Relaxed structures: Pbca ZnSb(100) on Fd-3m Si(110)

2 cells of ZnSb(100) on 6 of Si(110), with [010] along [1-10]; the film is strained by +0.6% and −0.1% in the plane and +0.1% along its normal. The learned potential PET-MAD placed the film on the substrate, for up to three pairs of terminations. DFT then relaxed up to 6 Å on each side of the interface, with the rest of the substrate held and the rest of the film rigid, and the same atoms of each slab alone.

The interface (12 H, 64 Sb, 144 Si and 64 Zn atoms), relaxed in r2SCAN+rVV10:
284
Lattice="7.6806 0 0 0 16.293 0 0 0 61.44" pbc="T T F"
H 0.008 2.223 6.824
H 3.848 2.223 6.824
H 1.932 4.58 6.824
H 5.772 4.58 6.824
H 0.008 7.654 6.824
H 3.848 7.654 6.824
H 1.932 10.011 6.824
H 5.772 10.011 6.824
H 0.008 13.085 6.824
H 3.848 13.085 6.824
H 1.932 15.443 6.824
H 5.772 15.443 6.824
Si 1.927 0.02 8.039
Si 5.768 0.02 8.039
Si 0.008 1.355 8.04
Si 3.849 1.355 8.04
Si 1.927 5.451 8.039
Si 5.768 5.451 8.039
Si 0.008 6.786 8.04
Si 3.849 6.786 8.04
Si 1.927 10.882 8.039
Si 5.768 10.882 8.039
Si 0.008 12.217 8.04
Si 3.849 12.217 8.04
Si 0.006 2.723 9.94
Si 3.846 2.723 9.94
Si 1.927 4.077 9.938
Si 5.767 4.077 9.938
Si 0.006 8.154 9.94
Si 3.846 8.154 9.94
Si 1.927 9.508 9.938
Si 5.767 9.508 9.938
Si 0.006 13.585 9.94
Si 3.846 13.585 9.94
Si 1.927 14.939 9.938
Si 5.767 14.939 9.938
Si 1.922 0.004 11.854
Si 5.763 0.004 11.854
Si 0.004 1.359 11.852
Si 3.844 1.359 11.852
Si 1.922 5.435 11.854
Si 5.763 5.435 11.854
Si 0.004 6.79 11.852
Si 3.844 6.79 11.852
Si 1.922 10.866 11.854
Si 5.763 10.866 11.854
Si 0.004 12.221 11.852
Si 3.844 12.221 11.852
Si 0 2.716 13.767
Si 3.84 2.716 13.767
Si 1.92 4.073 13.767
Si 5.76 4.073 13.767
Si 0 8.146 13.767
Si 3.84 8.146 13.767
Si 1.92 9.504 13.767
Si 5.76 9.504 13.767
Si 0 13.578 13.767
Si 3.84 13.578 13.767
Si 1.92 14.935 13.767
Si 5.76 14.935 13.767
Si 1.92 0 15.687
Si 5.76 0 15.687
Si 0 1.358 15.687
Si 3.84 1.358 15.687
Si 1.92 5.431 15.687
Si 5.76 5.431 15.687
Si 0 6.789 15.687
Si 3.84 6.789 15.687
Si 1.92 10.862 15.687
Si 5.76 10.862 15.687
Si 0 12.22 15.687
Si 3.84 12.22 15.687
Si 0 2.716 17.607
Si 3.84 2.716 17.607
Si 1.92 4.073 17.607
Si 5.76 4.073 17.607
Si 0 8.146 17.607
Si 3.84 8.146 17.607
Si 1.92 9.504 17.607
Si 5.76 9.504 17.607
Si 0 13.578 17.607
Si 3.84 13.578 17.607
Si 1.92 14.935 17.607
Si 5.76 14.935 17.607
Si 1.92 0 19.527
Si 5.76 0 19.527
Si 0 1.358 19.527
Si 3.84 1.358 19.527
Si 1.92 5.431 19.527
Si 5.76 5.431 19.527
Si 0 6.789 19.527
Si 3.84 6.789 19.527
Si 1.92 10.862 19.527
Si 5.76 10.862 19.527
Si 0 12.22 19.527
Si 3.84 12.22 19.527
Si 0 2.716 21.448
Si 3.84 2.716 21.448
Si 1.92 4.073 21.448
Si 5.76 4.073 21.448
Si 0 8.146 21.448
Si 3.84 8.146 21.448
Si 1.92 9.504 21.448
Si 5.76 9.504 21.448
Si 0 13.578 21.448
Si 3.84 13.578 21.448
Si 1.92 14.935 21.448
Si 5.76 14.935 21.448
Si 1.92 0 23.368
Si 5.76 0 23.368
Si 0 1.358 23.368
Si 3.84 1.358 23.368
Si 1.92 5.431 23.368
Si 5.76 5.431 23.368
Si 0 6.789 23.368
Si 3.84 6.789 23.368
Si 1.92 10.862 23.368
Si 5.76 10.862 23.368
Si 0 12.22 23.368
Si 3.84 12.22 23.368
Si 3.831 8.17 25.235
Si 3.864 2.68 25.322
Si 7.669 2.709 25.285
Si 1.921 4.026 25.26
Si 5.757 4.079 25.294
Si 0.001 8.153 25.289
Si 1.915 9.496 25.284
Si 5.748 9.505 25.28
Si 0.002 13.584 25.271
Si 3.828 13.601 25.285
Si 1.918 14.977 25.347
Si 5.779 14.964 25.339
Si 1.915 5.408 27.136
Si 3.774 6.785 27.093
Si 7.647 12.142 27.111
Si 5.752 5.498 27.175
Si 7.679 6.802 27.209
Si 5.659 10.862 27.192
Si 3.732 12.195 27.162
Si 1.943 0.08 27.305
Si 3.951 1.335 27.288
Si 0.065 1.476 27.276
Si 1.851 10.775 27.254
Si 5.894 16.275 27.335
Si 3.527 8.048 29.039
Si 5.527 9.351 28.997
Si 3.818 13.67 28.959
Si 4.137 2.869 29.076
Si 2.145 4.178 29.12
Si 0.058 13.336 29.07
Si 0.167 2.889 29.186
Si 5.981 4.314 29.159
Si 7.459 8.064 29.192
Si 5.863 14.742 29.181
Si 1.822 14.91 29.153
Si 1.649 9.505 29.305
Zn 0.888 11.679 30.583
Sb 3.055 6.055 30.784
Zn 0.095 1.621 31.148
Sb 3.418 12.517 31.172
Sb 4.812 1.617 31.289
Zn 6.285 15.725 31.291
Zn 5.431 5.167 31.386
Zn 7.026 7.132 31.354
Sb 4.889 10.077 31.366
Sb 1.266 15.543 31.735
Zn 2.071 9.772 31.947
Zn 2.469 1.476 32.39
Zn 5.525 13.5 32.382
Sb 6.574 3.294 32.839
Sb 1.496 7.288 32.771
Sb 6.992 11.326 32.783
Sb 5.449 7.385 33.781
Sb 5.338 15.625 34.002
Sb 2.695 3.406 34.084
Sb 2.777 11.32 34.094
Zn 6.868 9.413 34.75
Zn 6.752 1.424 34.764
Zn 1.243 5.438 34.776
Zn 1.253 13.278 34.864
Zn 3.067 7.454 35.028
Zn 5.106 3.465 35.142
Zn 5.223 11.548 35.108
Zn 2.962 15.676 35.186
Sb 6.523 5.653 35.747
Sb 1.498 1.51 35.771
Sb 6.541 13.781 35.785
Sb 1.574 9.552 35.9
Sb 5.347 1.539 37.131
Sb 2.785 5.611 37.128
Sb 5.347 9.685 37.131
Sb 2.785 13.758 37.128
Zn 1.346 3.456 37.776
Zn 6.785 7.528 37.773
Zn 1.346 11.603 37.776
Zn 6.785 15.674 37.773
Zn 2.942 1.379 38.253
Zn 5.188 5.451 38.253
Zn 2.942 9.526 38.253
Zn 5.188 13.598 38.253
Sb 6.628 3.297 38.9
Sb 1.504 7.369 38.895
Sb 6.628 11.444 38.9
Sb 1.504 15.515 38.895
Sb 2.793 3.294 40.232
Sb 5.346 7.367 40.231
Sb 2.793 11.441 40.232
Sb 5.346 15.514 40.231
Zn 6.784 1.377 40.873
Zn 1.355 5.453 40.87
Zn 6.784 9.524 40.873
Zn 1.355 13.599 40.87
Zn 5.191 3.456 41.356
Zn 2.948 7.531 41.356
Zn 5.191 11.602 41.356
Zn 2.948 15.677 41.356
Sb 1.507 1.54 42
Sb 6.631 5.609 41.995
Sb 1.507 9.686 42
Sb 6.631 13.756 41.995
Sb 5.347 1.539 43.331
Sb 2.785 5.611 43.329
Sb 5.347 9.685 43.331
Sb 2.785 13.758 43.329
Zn 1.346 3.456 43.977
Zn 6.785 7.528 43.974
Zn 1.346 11.603 43.977
Zn 6.785 15.674 43.974
Zn 2.942 1.379 44.454
Zn 5.188 5.451 44.454
Zn 2.942 9.526 44.454
Zn 5.188 13.598 44.454
Sb 6.628 3.297 45.101
Sb 1.504 7.369 45.096
Sb 6.628 11.444 45.101
Sb 1.504 15.515 45.096
Sb 2.793 3.294 46.433
Sb 5.346 7.367 46.432
Sb 2.793 11.441 46.433
Sb 5.346 15.514 46.432
Zn 6.784 1.377 47.074
Zn 1.355 5.453 47.071
Zn 6.784 9.524 47.074
Zn 1.355 13.599 47.071
Zn 5.191 3.456 47.557
Zn 2.948 7.531 47.557
Zn 5.191 11.602 47.557
Zn 2.948 15.677 47.557
Sb 1.507 1.54 48.2
Sb 6.631 5.609 48.196
Sb 1.507 9.686 48.2
Sb 6.631 13.756 48.196
Sb 5.347 1.539 49.532
Sb 2.785 5.611 49.53
Sb 5.347 9.685 49.532
Sb 2.785 13.758 49.53
Zn 1.347 3.483 50.186
Zn 6.787 7.558 50.182
Zn 1.347 11.63 50.186
Zn 6.787 15.705 50.182
Zn 2.939 1.418 50.641
Zn 5.193 5.496 50.639
Zn 2.939 9.565 50.641
Zn 5.193 13.642 50.639
Sb 6.636 3.278 51.303
Sb 1.495 7.348 51.302
Sb 6.636 11.424 51.303
Sb 1.495 15.494 51.302
Sb 2.692 3.271 52.733
Sb 5.447 7.35 52.733
Sb 2.692 11.417 52.733
Sb 5.447 15.496 52.733
Zn 7.16 1.242 53.025
Zn 0.977 5.307 53.028
Zn 7.16 9.388 53.025
Zn 0.977 13.453 53.028
Zn 3.038 0.022 53.374
Zn 5.095 4.097 53.376
Zn 3.038 8.169 53.374
Zn 5.095 12.244 53.376
Sb 1.47 1.585 54.683
Sb 6.664 5.663 54.682
Sb 1.47 9.732 54.683
Sb 6.664 13.809 54.682

The strained slab of Pbca ZnSb(100) alone (64 Sb and 64 Zn atoms), relaxed in r2SCAN+rVV10:
128
Lattice="7.6806 0 0 0 16.293 0 0 0 38.4" pbc="T T F"
Sb 5.322 1.546 7.175
Sb 2.795 5.62 7.174
Sb 5.321 9.694 7.175
Sb 2.796 13.764 7.175
Zn 1.271 4.029 8.503
Zn 6.844 8.1 8.504
Zn 1.271 12.175 8.505
Zn 6.845 16.246 8.503
Zn 3.326 1.252 8.841
Zn 4.79 5.323 8.84
Zn 3.326 9.4 8.84
Zn 4.791 13.47 8.84
Sb 6.516 3.271 9.1
Sb 1.6 7.346 9.097
Sb 6.516 11.418 9.1
Sb 1.601 15.492 9.097
Sb 2.792 3.259 10.614
Sb 5.321 7.331 10.614
Sb 2.793 11.405 10.616
Sb 5.322 15.478 10.614
Zn 6.754 1.438 11.186
Zn 1.359 5.513 11.182
Zn 6.754 9.585 11.185
Zn 1.36 13.66 11.182
Zn 5.203 3.493 11.68
Zn 2.911 7.568 11.68
Zn 5.204 11.64 11.681
Zn 2.911 15.715 11.68
Sb 1.459 1.525 12.355
Sb 6.655 5.597 12.355
Sb 1.459 9.671 12.355
Sb 6.655 13.744 12.354
Sb 5.337 1.545 13.653
Sb 2.775 5.617 13.65
Sb 5.337 9.691 13.653
Sb 2.775 13.764 13.65
Zn 1.336 3.462 14.298
Zn 6.775 7.534 14.295
Zn 1.336 11.608 14.298
Zn 6.775 15.68 14.295
Zn 2.932 1.385 14.775
Zn 5.178 5.457 14.775
Zn 2.932 9.532 14.775
Zn 5.178 13.604 14.775
Sb 6.618 3.303 15.423
Sb 1.494 7.375 15.418
Sb 6.618 11.45 15.423
Sb 1.494 15.521 15.418
Sb 2.783 3.3 16.754
Sb 5.336 7.373 16.753
Sb 2.783 11.447 16.754
Sb 5.336 15.52 16.753
Zn 6.774 1.383 17.395
Zn 1.345 5.459 17.393
Zn 6.774 9.53 17.395
Zn 1.345 13.605 17.393
Zn 5.18 3.462 17.878
Zn 2.938 7.537 17.879
Zn 5.18 11.608 17.878
Zn 2.938 15.683 17.879
Sb 1.497 1.546 18.522
Sb 6.621 5.615 18.518
Sb 1.497 9.692 18.522
Sb 6.621 13.762 18.518
Sb 5.337 1.545 19.854
Sb 2.775 5.617 19.851
Sb 5.337 9.691 19.854
Sb 2.775 13.764 19.851
Zn 1.336 3.462 20.499
Zn 6.775 7.534 20.496
Zn 1.336 11.608 20.499
Zn 6.775 15.68 20.496
Zn 2.932 1.385 20.976
Zn 5.178 5.457 20.976
Zn 2.932 9.532 20.976
Zn 5.178 13.604 20.976
Sb 6.618 3.303 21.623
Sb 1.494 7.375 21.619
Sb 6.618 11.45 21.623
Sb 1.494 15.521 21.619
Sb 2.783 3.3 22.955
Sb 5.336 7.373 22.954
Sb 2.783 11.447 22.955
Sb 5.336 15.52 22.954
Zn 6.774 1.383 23.596
Zn 1.345 5.459 23.593
Zn 6.774 9.53 23.596
Zn 1.345 13.605 23.593
Zn 5.18 3.462 24.079
Zn 2.938 7.537 24.08
Zn 5.18 11.608 24.079
Zn 2.938 15.683 24.08
Sb 1.497 1.546 24.723
Sb 6.621 5.615 24.719
Sb 1.497 9.692 24.723
Sb 6.621 13.762 24.719
Sb 5.337 1.545 26.055
Sb 2.775 5.617 26.052
Sb 5.337 9.691 26.055
Sb 2.775 13.764 26.052
Zn 1.337 3.489 26.708
Zn 6.777 7.564 26.704
Zn 1.337 11.636 26.708
Zn 6.777 15.711 26.704
Zn 2.929 1.424 27.163
Zn 5.183 5.502 27.161
Zn 2.929 9.57 27.163
Zn 5.183 13.648 27.161
Sb 6.626 3.284 27.825
Sb 1.485 7.354 27.825
Sb 6.626 11.43 27.825
Sb 1.485 15.5 27.825
Sb 2.682 3.277 29.256
Sb 5.437 7.356 29.256
Sb 2.682 11.423 29.256
Sb 5.437 15.502 29.256
Zn 7.15 1.247 29.547
Zn 0.967 5.312 29.55
Zn 7.15 9.394 29.547
Zn 0.967 13.459 29.55
Zn 3.028 0.028 29.897
Zn 5.085 4.103 29.898
Zn 3.028 8.175 29.897
Zn 5.085 12.25 29.898
Sb 1.46 1.591 31.205
Sb 6.654 5.669 31.204
Sb 1.46 9.738 31.205
Sb 6.654 13.815 31.204
